Relaxed structures from a DFT study of Cl at the coincidence interface of Mo(110) with Si-terminated 3C-SiC(111)

They can include metastable forms and reference structures, such as a clean host or a free molecule. Learned potentials proposed many of the starting structures, and made any amorphous part.

A periodic cell (C40ClMo69Si40), relaxed in r2SCAN with the first 32 atoms held:
150
Lattice="-2.7286 7.7175 0 -10.9142 0 0 0.1092 -0.5503 23.1472" pbc="T T T"
Si -10.949 0.038 20.033
Si -5.492 0.038 20.033
Si -10.917 6.227 20.016
Si -5.46 6.227 20.016
Si -8.182 1.572 20.094
Si -2.725 1.572 20.094
Si -10.912 3.148 20.081
Si -5.455 3.148 20.081
Si -8.202 4.701 20.083
Si -2.745 4.701 20.083
C -7.278 0.025 20.551
C -1.821 0.025 20.551
C -10.006 4.699 20.576
C -4.549 4.699 20.576
C -12.711 6.24 20.667
C -7.254 6.24 20.667
C -10.028 1.592 20.796
C -4.571 1.592 20.796
C -7.26 3.145 20.77
C -1.803 3.145 20.77
Mo -10.318 -0.107 22.623
Mo -4.861 -0.107 22.623
Mo -8.581 2.448 22.64
Mo -3.124 2.448 22.64
Mo -12.339 5.031 22.587
Mo -6.882 5.031 22.587
Mo -7.63 -0.115 22.688
Mo -2.173 -0.115 22.688
Mo -11.343 2.441 22.689
Mo -5.886 2.441 22.689
Mo -9.587 5.02 22.696
Mo -4.13 5.02 22.696
Mo -9.611 1.688 1.721
Mo -6.877 1.706 1.684
Mo -4.154 1.691 1.717
Mo -1.416 1.706 1.686
Mo -10.552 4.256 1.672
Mo -7.823 4.274 1.712
Mo -5.098 4.258 1.673
Mo -2.364 4.276 1.718
Mo -11.465 6.826 1.713
Mo -8.705 6.846 1.723
Mo -6.008 6.828 1.714
Mo -3.248 6.846 1.723
Mo -10.543 0.386 3.93
Mo -5.094 0.394 3.931
Mo -2.362 0.388 3.947
Mo -11.455 2.955 3.925
Mo -8.719 2.957 3.919
Mo -5.983 2.96 3.925
Mo -3.266 2.968 3.914
Mo -12.354 5.528 3.924
Mo -9.638 5.543 3.94
Mo -6.895 5.526 3.921
Mo -4.176 5.547 3.941
Mo -7.814 0.388 3.95
Mo -1.454 1.657 6.139
Mo -10.54 4.204 6.122
Mo -7.796 4.196 6.143
Mo -5.081 4.223 6.146
Mo -2.366 4.225 6.149
Mo -8.707 6.79 6.13
Mo -6.008 6.799 6.136
Mo -6.936 1.647 6.17
Mo -9.648 1.655 6.167
Mo -4.203 1.658 6.166
Mo -11.459 6.826 6.169
Mo -3.263 6.808 6.152
Mo -9.623 5.423 8.232
Mo -10.57 0.337 8.446
Mo -7.87 0.397 8.393
Mo -5.124 0.381 8.351
Mo -2.481 0.381 8.381
Mo -11.437 2.889 8.423
Mo -8.718 2.894 8.427
Mo -5.925 2.931 8.447
Mo -3.262 2.959 8.403
Mo -12.331 5.415 8.39
Mo -6.854 5.413 8.399
Mo -4.132 5.587 8.395
Cl -9.45 6.84 10.192
Mo -1.644 0.049 10.634
Mo -10.03 1.691 10.635
Mo -4.419 1.744 10.645
Mo -1.919 3.234 10.646
Mo -7.372 3.339 10.621
Mo -10.398 4.554 10.578
Mo -4.681 4.645 10.604
Mo -12.995 6.251 10.639
Mo -7.021 6.503 10.638
Si -8.213 1.619 12.444
Si -5.485 0.161 12.524
Si -5.529 3.185 12.52
Si -8.229 4.749 12.507
Si -11.046 6.282 12.5
Si -10.94 0.092 12.579
Si -2.749 1.629 12.564
Si -10.984 3.159 12.569
Si -2.81 4.711 12.569
Si -5.47 6.281 12.575
C -7.315 0.084 13.087
C -10.027 1.639 13.144
C -7.331 3.181 13.126
C -10.055 4.747 13.098
C -7.319 6.298 13.141
C -1.833 0.102 13.199
C -4.572 1.669 13.159
C -1.862 3.175 13.185
C -4.604 4.714 13.179
C -12.803 6.253 13.204
Si -7.31 0.079 15.002
Si -10.031 1.626 15.038
Si -4.579 1.637 15.048
Si -7.318 3.168 15.019
Si -10.039 4.719 15.018
Si -7.31 6.263 15.033
Si -1.845 0.084 15.076
Si -1.856 3.165 15.068
Si -4.587 4.71 15.064
Si -12.771 6.249 15.07
C -9.115 0.085 15.637
C -3.664 0.089 15.644
C -6.4 1.623 15.633
C -9.126 3.173 15.637
C -11.843 4.701 15.646
C -6.402 4.705 15.636
C -9.118 6.254 15.628
C -0.93 1.624 15.666
C -3.667 3.17 15.67
C -3.663 6.248 15.671
Si -9.106 0.071 17.537
Si -3.656 0.069 17.543
Si -6.395 1.612 17.546
Si -11.836 4.693 17.547
Si -6.391 4.693 17.539
Si -9.115 6.236 17.539
Si -0.93 1.613 17.565
Si -9.119 3.161 17.553
Si -3.662 3.158 17.571
Si -3.658 6.233 17.563
C -10.909 0.068 18.148
C -5.459 0.069 18.141
C -10.931 6.237 18.114
C -5.48 6.234 18.118
C -8.211 1.624 18.172
C -2.753 1.62 18.18
C -10.931 3.141 18.174
C -5.481 3.14 18.169
C -8.186 4.692 18.16
C -2.723 4.689 18.169

A periodic cell (C40ClMo69Si40), relaxed in r2SCAN with the first 32 atoms held:
150
Lattice="-2.7286 7.7175 0 -10.9142 0 0 0.1092 -0.5503 23.1472" pbc="T T T"
Si -10.949 0.038 20.033
Si -5.492 0.038 20.033
Si -10.917 6.227 20.016
Si -5.46 6.227 20.016
Si -8.182 1.572 20.094
Si -2.725 1.572 20.094
Si -10.912 3.148 20.081
Si -5.455 3.148 20.081
Si -8.202 4.701 20.083
Si -2.745 4.701 20.083
C -7.278 0.025 20.551
C -1.821 0.025 20.551
C -10.006 4.699 20.576
C -4.549 4.699 20.576
C -12.711 6.24 20.667
C -7.254 6.24 20.667
C -10.028 1.592 20.796
C -4.571 1.592 20.796
C -7.26 3.145 20.77
C -1.803 3.145 20.77
Mo -10.318 -0.107 22.623
Mo -4.861 -0.107 22.623
Mo -8.581 2.448 22.64
Mo -3.124 2.448 22.64
Mo -12.339 5.031 22.587
Mo -6.882 5.031 22.587
Mo -7.63 -0.115 22.688
Mo -2.173 -0.115 22.688
Mo -11.343 2.441 22.689
Mo -5.886 2.441 22.689
Mo -9.587 5.02 22.696
Mo -4.13 5.02 22.696
Mo -9.602 1.727 1.722
Mo -6.868 1.738 1.683
Mo -4.149 1.724 1.72
Mo -1.411 1.737 1.683
Mo -10.549 4.29 1.673
Mo -7.813 4.312 1.712
Mo -5.094 4.291 1.677
Mo -2.357 4.311 1.711
Mo -11.454 6.862 1.718
Mo -8.696 6.879 1.726
Mo -5.999 6.863 1.715
Mo -3.237 6.881 1.722
Mo -10.534 0.454 3.925
Mo -7.799 0.453 3.949
Mo -5.077 0.462 3.935
Mo -2.344 0.454 3.945
Mo -11.439 3.026 3.924
Mo -8.714 3.026 3.914
Mo -5.985 3.031 3.931
Mo -3.243 3.029 3.909
Mo -12.336 5.596 3.931
Mo -9.614 5.61 3.95
Mo -6.882 5.595 3.934
Mo -4.164 5.613 3.941
Mo -9.628 1.768 6.145
Mo -4.172 1.765 6.149
Mo -1.435 1.756 6.14
Mo -10.506 4.321 6.148
Mo -5.035 4.314 6.124
Mo -2.339 4.319 6.139
Mo -11.447 6.914 6.143
Mo -6.902 1.771 6.158
Mo -7.783 4.336 6.177
Mo -8.717 6.912 6.157
Mo -5.995 6.9 6.165
Mo -3.25 6.898 6.151
Mo -6.776 5.53 8.293
Mo -10.585 0.445 8.417
Mo -5.135 0.519 8.403
Mo -7.902 0.559 8.399
Mo -2.398 0.569 8.397
Mo -11.402 3.03 8.39
Mo -8.753 3.06 8.437
Mo -5.956 3.08 8.406
Mo -3.263 3.072 8.394
Mo -12.302 5.539 8.373
Mo -9.617 5.66 8.376
Mo -4.117 5.682 8.409
Cl -7.904 6.467 10.102
Mo -1.613 -0.12 10.647
Mo -9.943 1.589 10.629
Mo -1.851 3.098 10.626
Mo -10.324 4.511 10.617
Mo -4.619 4.527 10.626
Mo -12.866 6.285 10.633
Mo -7.151 -0.061 10.694
Mo -4.505 1.75 10.657
Mo -7.329 2.946 10.659
Si -2.763 1.537 12.519
Si -5.539 3.123 12.545
Si -8.24 4.623 12.459
Si -2.79 4.647 12.52
Si -10.966 6.185 12.535
Si -5.541 6.175 12.468
Si -10.949 0.009 12.591
Si -5.489 0.045 12.586
Si -8.233 1.524 12.57
Si -10.984 3.065 12.557
C -1.864 -0.002 13.147
C -4.58 1.583 13.148
C -10.053 4.623 13.12
C -4.597 4.653 13.145
C -7.335 6.181 13.113
C -7.313 0.002 13.189
C -10.047 1.545 13.17
C -7.334 3.084 13.159
C -1.867 3.089 13.153
C -12.767 6.179 13.176
Si -1.859 0.016 15.037
Si -4.58 1.578 15.044
Si -7.317 3.106 15.044
Si -1.861 3.106 15.045
Si -10.041 4.646 15.028
Si -4.583 4.657 15.033
Si -7.313 6.188 15.016
Si -7.308 0.015 15.065
Si -10.041 1.564 15.063
Si -12.762 6.188 15.059
C -3.669 0.028 15.63
C -11.848 4.641 15.643
C -6.394 4.647 15.634
C -9.118 6.186 15.643
C -3.661 6.196 15.646
C -9.12 0.026 15.653
C -6.396 1.567 15.654
C -0.945 1.563 15.652
C -9.128 3.112 15.653
C -3.669 3.118 15.653
Si -9.111 0.035 17.548
Si -3.656 0.035 17.533
Si -11.841 4.657 17.544
Si -6.386 4.661 17.537
Si -9.113 6.197 17.547
Si -3.659 6.202 17.549
Si -6.391 1.58 17.558
Si -0.939 1.578 17.559
Si -9.12 3.126 17.562
Si -3.663 3.127 17.561
C -10.915 0.039 18.146
C -5.457 0.038 18.142
C -10.932 6.204 18.116
C -5.478 6.207 18.113
C -8.211 1.592 18.176
C -2.757 1.591 18.174
C -10.935 3.11 18.173
C -5.478 3.113 18.172
C -8.182 4.66 18.165
C -2.726 4.662 18.164

A periodic cell (C40ClMo70Si40), relaxed in r2SCAN with the first 32 atoms held:
151
Lattice="-2.7286 7.7175 0 -10.9142 0 0 0.1092 -0.5503 23.1472" pbc="T T T"
Si -10.949 0.038 20.033
Si -5.492 0.038 20.033
Si -10.917 6.227 20.016
Si -5.46 6.227 20.016
Si -8.182 1.572 20.094
Si -2.725 1.572 20.094
Si -10.912 3.148 20.081
Si -5.455 3.148 20.081
Si -8.202 4.701 20.083
Si -2.745 4.701 20.083
C -7.278 0.025 20.551
C -1.821 0.025 20.551
C -10.006 4.699 20.576
C -4.549 4.699 20.576
C -12.711 6.24 20.667
C -7.254 6.24 20.667
C -10.028 1.592 20.796
C -4.571 1.592 20.796
C -7.26 3.145 20.77
C -1.803 3.145 20.77
Mo -10.318 -0.107 22.623
Mo -4.861 -0.107 22.623
Mo -8.581 2.448 22.64
Mo -3.124 2.448 22.64
Mo -12.339 5.031 22.587
Mo -6.882 5.031 22.587
Mo -7.63 -0.115 22.688
Mo -2.173 -0.115 22.688
Mo -11.343 2.441 22.689
Mo -5.886 2.441 22.689
Mo -9.587 5.02 22.696
Mo -4.13 5.02 22.696
Mo -9.588 1.719 1.71
Mo -6.852 1.735 1.672
Mo -4.127 1.723 1.707
Mo -1.392 1.736 1.675
Mo -10.528 4.285 1.662
Mo -7.795 4.307 1.7
Mo -5.073 4.284 1.663
Mo -2.336 4.308 1.703
Mo -11.436 6.856 1.706
Mo -8.675 6.876 1.71
Mo -5.978 6.857 1.704
Mo -3.221 6.874 1.712
Mo -10.492 0.448 3.913
Mo -7.759 0.443 3.919
Mo -5.034 0.446 3.899
Mo -2.302 0.444 3.928
Mo -11.403 3.02 3.907
Mo -8.67 3.021 3.896
Mo -5.938 3.024 3.906
Mo -3.215 3.024 3.898
Mo -12.3 5.582 3.904
Mo -9.58 5.598 3.923
Mo -6.836 5.585 3.903
Mo -4.115 5.609 3.918
Mo -9.588 1.748 6.108
Mo -6.826 1.76 6.095
Mo -4.115 1.755 6.122
Mo -1.371 1.757 6.114
Mo -10.457 4.313 6.127
Mo -7.73 4.308 6.12
Mo -4.996 4.319 6.127
Mo -2.277 4.322 6.127
Mo -11.374 6.894 6.116
Mo -8.628 6.876 6.115
Mo -5.917 6.893 6.106
Mo -3.181 6.885 6.133
Mo -7.799 0.487 8.208
Mo -4.944 0.42 8.308
Mo -2.315 0.54 8.327
Mo -8.692 3.026 8.345
Mo -5.846 3.087 8.342
Mo -10.485 0.432 8.418
Mo -11.337 3.032 8.373
Mo -3.176 3.096 8.355
Mo -6.735 5.543 8.379
Mo -12.18 5.587 8.41
Mo -9.448 5.613 8.373
Mo -4.02 5.676 8.403
Cl -6.452 1.506 10.162
Mo -4.11 1.571 10.539
Mo -10.236 4.574 10.549
Mo -10.432 7.214 10.545
Mo -1.743 -0.096 10.614
Mo -10.041 1.635 10.625
Mo -1.859 3.181 10.598
Mo -7.584 3.567 10.603
Mo -4.75 4.636 10.608
Mo -7.53 6.303 10.63
Mo -13.019 6.187 10.684
Si -5.558 0.008 12.535
Si -8.355 1.581 12.515
Si -5.563 3.16 12.515
Si -5.586 6.219 12.526
Si -0.12 0.024 12.586
Si -2.78 1.559 12.589
Si -11.038 3.118 12.559
Si -2.866 4.636 12.56
Si -8.354 4.716 12.606
Si -11.084 6.155 12.622
C -7.393 0.045 13.111
C -4.667 1.586 13.112
C -7.393 3.117 13.117
C -1.917 0.02 13.215
C -10.131 1.573 13.178
C -1.918 3.115 13.197
C -10.136 4.652 13.226
C -4.665 4.672 13.168
C -12.867 6.183 13.215
C -7.383 6.218 13.204
Si -7.356 0.04 15.03
Si -4.629 1.588 15.03
Si -7.361 3.123 15.028
Si -1.896 0.031 15.086
Si -10.089 1.58 15.065
Si -1.898 3.122 15.079
Si -10.091 4.661 15.096
Si -4.631 4.67 15.057
Si -12.82 6.201 15.088
Si -7.35 6.217 15.074
C -9.16 0.041 15.648
C -6.44 1.583 15.636
C -6.438 4.659 15.647
C -3.708 0.053 15.656
C -0.98 1.579 15.678
C -9.162 3.121 15.667
C -3.713 3.126 15.658
C -11.897 4.658 15.681
C -9.163 6.217 15.658
C -3.707 6.204 15.679
Si -9.132 0.044 17.547
Si -6.413 4.666 17.547
Si -3.681 0.05 17.55
Si -6.418 1.588 17.554
Si -0.958 1.587 17.574
Si -9.139 3.131 17.571
Si -3.69 3.132 17.567
Si -11.869 4.666 17.567
Si -9.141 6.216 17.558
Si -3.685 6.207 17.57
C -10.932 0.045 18.15
C -5.479 0.051 18.146
C -10.955 6.214 18.123
C -5.503 6.214 18.119
C -8.229 1.598 18.178
C -2.776 1.601 18.183
C -10.952 3.118 18.181
C -5.501 3.118 18.172
C -8.206 4.671 18.165
C -2.751 4.665 18.174

A periodic cell (C40ClMo69Si40), relaxed in r2SCAN with the first 32 atoms held:
150
Lattice="-2.7286 7.7175 0 -10.9142 0 0 0.1092 -0.5503 23.1472" pbc="T T T"
Si -10.949 0.038 20.033
Si -5.492 0.038 20.033
Si -10.917 6.227 20.016
Si -5.46 6.227 20.016
Si -8.182 1.572 20.094
Si -2.725 1.572 20.094
Si -10.912 3.148 20.081
Si -5.455 3.148 20.081
Si -8.202 4.701 20.083
Si -2.745 4.701 20.083
C -7.278 0.025 20.551
C -1.821 0.025 20.551
C -10.006 4.699 20.576
C -4.549 4.699 20.576
C -12.711 6.24 20.667
C -7.254 6.24 20.667
C -10.028 1.592 20.796
C -4.571 1.592 20.796
C -7.26 3.145 20.77
C -1.803 3.145 20.77
Mo -10.318 -0.107 22.623
Mo -4.861 -0.107 22.623
Mo -8.581 2.448 22.64
Mo -3.124 2.448 22.64
Mo -12.339 5.031 22.587
Mo -6.882 5.031 22.587
Mo -7.63 -0.115 22.688
Mo -2.173 -0.115 22.688
Mo -11.343 2.441 22.689
Mo -5.886 2.441 22.689
Mo -9.587 5.02 22.696
Mo -4.13 5.02 22.696
Mo -9.605 1.714 1.722
Mo -6.867 1.73 1.681
Mo -4.148 1.714 1.72
Mo -1.412 1.73 1.685
Mo -10.548 4.279 1.674
Mo -7.812 4.299 1.71
Mo -5.09 4.28 1.673
Mo -2.354 4.298 1.71
Mo -11.453 6.849 1.715
Mo -8.695 6.867 1.726
Mo -5.999 6.853 1.71
Mo -3.237 6.867 1.728
Mo -10.53 0.435 3.926
Mo -7.807 0.437 3.949
Mo -5.076 0.439 3.922
Mo -2.338 0.432 3.941
Mo -11.432 3.006 3.934
Mo -8.706 3.004 3.919
Mo -5.981 3.009 3.933
Mo -3.242 3.014 3.915
Mo -12.332 5.58 3.933
Mo -9.613 5.589 3.944
Mo -6.874 5.57 3.93
Mo -4.154 5.598 3.932
Mo -4.163 1.731 6.133
Mo -1.423 1.732 6.143
Mo -10.501 4.291 6.15
Mo -2.337 4.292 6.15
Mo -11.44 6.876 6.138
Mo -8.708 6.872 6.133
Mo -5.982 6.877 6.134
Mo -6.887 1.741 6.154
Mo -9.631 1.752 6.181
Mo -7.805 4.29 6.168
Mo -5.039 4.278 6.155
Mo -3.242 6.873 6.152
Mo -7.907 0.482 8.339
Mo -5.864 2.993 8.336
Mo -6.84 5.605 8.274
Mo -10.595 0.411 8.444
Mo -5.153 0.431 8.414
Mo -2.426 0.513 8.377
Mo -11.375 3.019 8.42
Mo -3.254 3.022 8.399
Mo -12.292 5.514 8.398
Mo -9.565 5.64 8.407
Mo -4.082 5.666 8.42
Mo -8.741 3.021 8.463
Cl -6.99 3.926 10.191
Mo -7.205 -0.117 10.623
Mo -1.677 -0.025 10.643
Mo -4.382 1.52 10.636
Mo -10.031 1.6 10.632
Mo -1.89 3.147 10.631
Mo -4.544 4.553 10.648
Mo -10.338 4.673 10.614
Mo -7.626 6.311 10.623
Mo -12.943 6.22 10.657
Si -8.226 1.611 12.45
Si -10.988 3.117 12.538
Si -5.513 3.071 12.517
Si -8.336 4.663 12.531
Si -5.511 6.213 12.504
Si -10.959 0.041 12.574
Si -5.529 0.061 12.551
Si -2.755 1.563 12.562
Si -2.8 4.661 12.554
Si -11.006 6.233 12.56
C -10.046 1.586 13.14
C -7.334 3.142 13.104
C -4.616 4.649 13.143
C -7.338 6.199 13.117
C -1.861 0.024 13.175
C -7.342 0.058 13.158
C -4.579 1.563 13.158
C -1.87 3.115 13.169
C -10.105 4.674 13.17
C -12.796 6.21 13.187
Si -7.325 0.046 15.041
Si -10.044 1.586 15.034
Si -4.588 1.578 15.05
Si -7.324 3.13 15.012
Si -4.597 4.664 15.036
Si -7.316 6.205 15.025
Si -1.86 0.031 15.058
Si -1.865 3.121 15.057
Si -10.061 4.671 15.053
Si -12.775 6.209 15.066
C -9.13 0.048 15.646
C -3.673 0.037 15.64
C -6.406 1.587 15.644
C -9.134 3.131 15.646
C -6.403 4.664 15.633
C -9.126 6.215 15.636
C -0.945 1.579 15.654
C -3.678 3.126 15.653
C -11.864 4.661 15.659
C -3.671 6.204 15.654
Si -9.115 0.047 17.542
Si -3.66 0.041 17.54
Si -6.392 4.669 17.537
Si -9.118 6.213 17.544
Si -6.399 1.591 17.552
Si -0.938 1.587 17.559
Si -9.123 3.135 17.556
Si -3.669 3.134 17.562
Si -11.848 4.668 17.552
Si -3.664 6.207 17.555
C -10.917 0.046 18.146
C -5.461 0.049 18.142
C -10.936 6.215 18.115
C -5.482 6.212 18.117
C -8.215 1.602 18.175
C -2.759 1.598 18.174
C -10.937 3.118 18.174
C -5.483 3.121 18.171
C -8.188 4.671 18.161
C -2.732 4.668 18.169

A periodic cell (C40ClMo69Si40), relaxed in r2SCAN with the first 32 atoms held:
150
Lattice="-2.7286 7.7175 0 -10.9142 0 0 0.1092 -0.5503 23.1472" pbc="T T T"
Si -10.949 0.038 20.033
Si -5.492 0.038 20.033
Si -10.917 6.227 20.016
Si -5.46 6.227 20.016
Si -8.182 1.572 20.094
Si -2.725 1.572 20.094
Si -10.912 3.148 20.081
Si -5.455 3.148 20.081
Si -8.202 4.701 20.083
Si -2.745 4.701 20.083
C -7.278 0.025 20.551
C -1.821 0.025 20.551
C -10.006 4.699 20.576
C -4.549 4.699 20.576
C -12.711 6.24 20.667
C -7.254 6.24 20.667
C -10.028 1.592 20.796
C -4.571 1.592 20.796
C -7.26 3.145 20.77
C -1.803 3.145 20.77
Mo -10.318 -0.107 22.623
Mo -4.861 -0.107 22.623
Mo -8.581 2.448 22.64
Mo -3.124 2.448 22.64
Mo -12.339 5.031 22.587
Mo -6.882 5.031 22.587
Mo -7.63 -0.115 22.688
Mo -2.173 -0.115 22.688
Mo -11.343 2.441 22.689
Mo -5.886 2.441 22.689
Mo -9.587 5.02 22.696
Mo -4.13 5.02 22.696
Mo -9.628 1.705 1.719
Mo -6.884 1.719 1.682
Mo -4.165 1.703 1.72
Mo -1.433 1.717 1.686
Mo -10.569 4.271 1.672
Mo -7.832 4.286 1.708
Mo -5.107 4.271 1.674
Mo -2.374 4.288 1.715
Mo -11.477 6.84 1.712
Mo -6.018 6.839 1.71
Mo -8.713 6.857 1.722
Mo -3.256 6.857 1.726
Mo -10.571 0.414 3.919
Mo -7.848 0.409 3.927
Mo -5.113 0.417 3.925
Mo -2.365 0.41 3.948
Mo -11.472 2.985 3.93
Mo -8.746 2.986 3.907
Mo -6.015 2.986 3.928
Mo -3.281 2.987 3.921
Mo -12.382 5.555 3.939
Mo -9.662 5.572 3.932
Mo -6.913 5.557 3.927
Mo -4.193 5.566 3.952
Mo -6.957 1.709 6.136
Mo -4.217 1.694 6.142
Mo -1.485 1.68 6.148
Mo -10.569 4.258 6.14
Mo -7.867 4.263 6.12
Mo -11.508 6.843 6.141
Mo -6.042 6.837 6.135
Mo -8.79 6.857 6.126
Mo -9.68 1.685 6.152
Mo -2.386 4.24 6.166
Mo -5.079 4.251 6.161
Mo -3.304 6.797 6.202
Mo -6.969 5.583 8.183
Mo -6.028 2.931 8.32
Mo -10.661 0.371 8.422
Mo -5.232 0.417 8.39
Mo -2.487 0.371 8.399
Mo -7.989 0.452 8.437
Mo -11.433 2.937 8.4
Mo -3.283 2.915 8.419
Mo -8.803 3.007 8.377
Mo -12.376 5.433 8.41
Mo -9.64 5.615 8.39
Mo -4.101 5.53 8.525
Cl -5.849 4.667 10.128
Mo -9.948 1.632 10.611
Mo -4.454 1.569 10.613
Mo -7.361 2.742 10.647
Mo -1.897 3.267 10.602
Mo -10.102 4.595 10.623
Mo -7.402 6.511 10.586
Mo -7.13 -0.024 10.692
Mo -1.612 0.142 10.674
Mo -12.712 6.373 10.664
Si -2.73 1.641 12.532
Si -10.953 3.132 12.533
Si -5.416 3.11 12.511
Si -8.229 4.668 12.475
Si -2.791 4.729 12.471
Si -5.406 6.294 12.488
Si -10.906 0.065 12.584
Si -5.462 0.067 12.591
Si -8.207 1.55 12.603
Si -10.928 6.211 12.557
C -7.261 3.135 13.11
C -1.836 3.183 13.147
C -10.012 4.665 13.149
C -4.574 4.705 13.109
C -7.257 6.212 13.102
C -7.274 0.027 13.204
C -1.807 0.106 13.179
C -10.013 1.605 13.177
C -4.532 1.59 13.174
C -12.734 6.235 13.172
Si -7.278 3.141 15.022
Si -1.834 3.153 15.037
Si -10.009 4.679 15.043
Si -4.56 4.692 15.013
Si -7.269 6.218 15.019
Si -7.282 0.043 15.077
Si -1.823 0.067 15.053
Si -10.017 1.604 15.066
Si -4.55 1.599 15.059
Si -12.737 6.226 15.051
C -3.638 0.054 15.639
C -3.645 3.151 15.648
C -11.821 4.68 15.645
C -6.367 4.675 15.628
C -9.08 6.217 15.645
C -3.636 6.23 15.643
C -9.097 0.06 15.655
C -6.371 1.598 15.652
C -0.918 1.61 15.661
C -9.091 3.143 15.65
Si -9.097 0.054 17.549
Si -3.639 0.05 17.54
Si -11.825 4.679 17.544
Si -6.37 4.677 17.536
Si -3.643 6.22 17.546
Si -6.377 1.6 17.559
Si -0.922 1.602 17.562
Si -9.099 3.145 17.562
Si -3.647 3.148 17.557
Si -9.093 6.216 17.55
C -10.902 0.057 18.147
C -5.443 0.056 18.144
C -10.916 6.222 18.115
C -5.463 6.22 18.113
C -8.197 1.608 18.178
C -2.744 1.608 18.174
C -10.918 3.129 18.173
C -5.464 3.129 18.17
C -8.166 4.676 18.166
C -2.712 4.679 18.164

A periodic cell (C40ClMo70Si40), relaxed in r2SCAN with the first 32 atoms held:
151
Lattice="-2.7286 7.7175 0 -10.9142 0 0 0.1092 -0.5503 23.1472" pbc="T T T"
Si -10.949 0.038 20.033
Si -5.492 0.038 20.033
Si -10.917 6.227 20.016
Si -5.46 6.227 20.016
Si -8.182 1.572 20.094
Si -2.725 1.572 20.094
Si -10.912 3.148 20.081
Si -5.455 3.148 20.081
Si -8.202 4.701 20.083
Si -2.745 4.701 20.083
C -7.278 0.025 20.551
C -1.821 0.025 20.551
C -10.006 4.699 20.576
C -4.549 4.699 20.576
C -12.711 6.24 20.667
C -7.254 6.24 20.667
C -10.028 1.592 20.796
C -4.571 1.592 20.796
C -7.26 3.145 20.77
C -1.803 3.145 20.77
Mo -10.318 -0.107 22.623
Mo -4.861 -0.107 22.623
Mo -8.581 2.448 22.64
Mo -3.124 2.448 22.64
Mo -12.339 5.031 22.587
Mo -6.882 5.031 22.587
Mo -7.63 -0.115 22.688
Mo -2.173 -0.115 22.688
Mo -11.343 2.441 22.689
Mo -5.886 2.441 22.689
Mo -9.587 5.02 22.696
Mo -4.13 5.02 22.696
Mo -9.621 1.727 1.702
Mo -6.884 1.743 1.667
Mo -4.164 1.727 1.702
Mo -1.426 1.741 1.667
Mo -10.564 4.292 1.656
Mo -7.828 4.311 1.69
Mo -5.106 4.294 1.659
Mo -2.371 4.31 1.696
Mo -11.474 6.862 1.694
Mo -8.711 6.883 1.704
Mo -6.014 6.863 1.696
Mo -3.252 6.885 1.708
Mo -10.565 0.457 3.892
Mo -7.841 0.458 3.911
Mo -5.103 0.467 3.892
Mo -2.371 0.464 3.912
Mo -11.465 3.027 3.901
Mo -8.74 3.035 3.885
Mo -6.009 3.032 3.887
Mo -3.273 3.036 3.884
Mo -12.367 5.602 3.901
Mo -9.648 5.618 3.895
Mo -6.912 5.604 3.887
Mo -4.193 5.62 3.911
Mo -9.668 1.767 6.138
Mo -6.942 1.77 6.082
Mo -4.215 1.77 6.112
Mo -1.479 1.758 6.107
Mo -10.561 4.327 6.088
Mo -7.853 4.321 6.083
Mo -5.079 4.338 6.076
Mo -2.393 4.324 6.098
Mo -11.488 6.917 6.09
Mo -8.765 6.915 6.099
Mo -6.035 6.919 6.094
Mo -3.295 6.908 6.112
Mo -6.894 5.639 8.175
Mo -11.469 3.026 8.314
Mo -8.814 3.048 8.305
Mo -5.998 3.12 8.262
Mo -3.317 3.071 8.341
Mo -12.374 5.557 8.289
Mo -9.654 5.694 8.277
Mo -10.651 0.44 8.394
Mo -7.941 0.546 8.353
Mo -5.231 0.541 8.366
Mo -2.488 0.521 8.384
Mo -4.171 5.691 8.408
Mo -6.975 2.455 10.406
Mo -10.592 4.592 10.398
Mo -6.956 6.627 10.405
Mo -4.377 1.644 10.534
Mo -7.071 -0.199 10.624
Mo -9.932 1.562 10.57
Mo -1.897 3.033 10.574
Mo -4.599 4.548 10.61
Mo -12.885 6.253 10.579
Mo -1.636 -0.024 10.67
Cl -8.176 4.551 10.759
Si -5.429 -0.013 12.54
Si -8.179 1.521 12.522
Si -10.922 3.072 12.52
Si -5.481 3.076 12.547
Si -2.741 4.624 12.518
Si -10.928 6.138 12.544
Si -5.465 6.161 12.536
Si -10.892 -0.01 12.583
Si -2.722 1.538 12.57
Si -8.194 4.61 12.887
C -7.266 -0.022 13.155
C -1.806 -0.009 13.179
C -9.991 1.537 13.156
C -4.542 1.536 13.181
C -7.276 3.056 13.236
C -1.809 3.084 13.172
C -10.013 4.609 13.226
C -4.545 4.619 13.157
C -12.725 6.159 13.19
C -7.262 6.168 13.222
Si -7.275 -0.003 15.049
Si -1.815 0.01 15.061
Si -10.004 1.555 15.054
Si -4.547 1.556 15.067
Si -7.273 3.07 15.117
Si -1.825 3.097 15.058
Si -10.029 4.631 15.112
Si -4.547 4.64 15.051
Si -12.734 6.179 15.068
Si -7.262 6.195 15.109
C -9.087 0.016 15.648
C -3.623 0.027 15.672
C -6.36 1.534 15.683
C -0.907 1.557 15.662
C -9.098 3.091 15.693
C -3.638 3.104 15.666
C -11.833 4.634 15.679
C -6.355 4.632 15.675
C -9.087 6.182 15.677
C -3.631 6.184 15.661
Si -9.092 0.029 17.547
Si -3.63 0.034 17.561
Si -6.372 1.562 17.577
Si -0.916 1.573 17.565
Si -9.103 3.113 17.586
Si -3.644 3.12 17.571
Si -11.831 4.652 17.566
Si -6.362 4.651 17.564
Si -9.097 6.195 17.571
Si -3.64 6.195 17.559
C -10.897 0.034 18.148
C -10.919 6.2 18.123
C -5.458 6.201 18.125
C -5.435 0.03 18.158
C -8.194 1.582 18.186
C -2.736 1.59 18.183
C -10.921 3.105 18.184
C -5.461 3.101 18.181
C -8.167 4.653 18.175
C -2.715 4.657 18.175
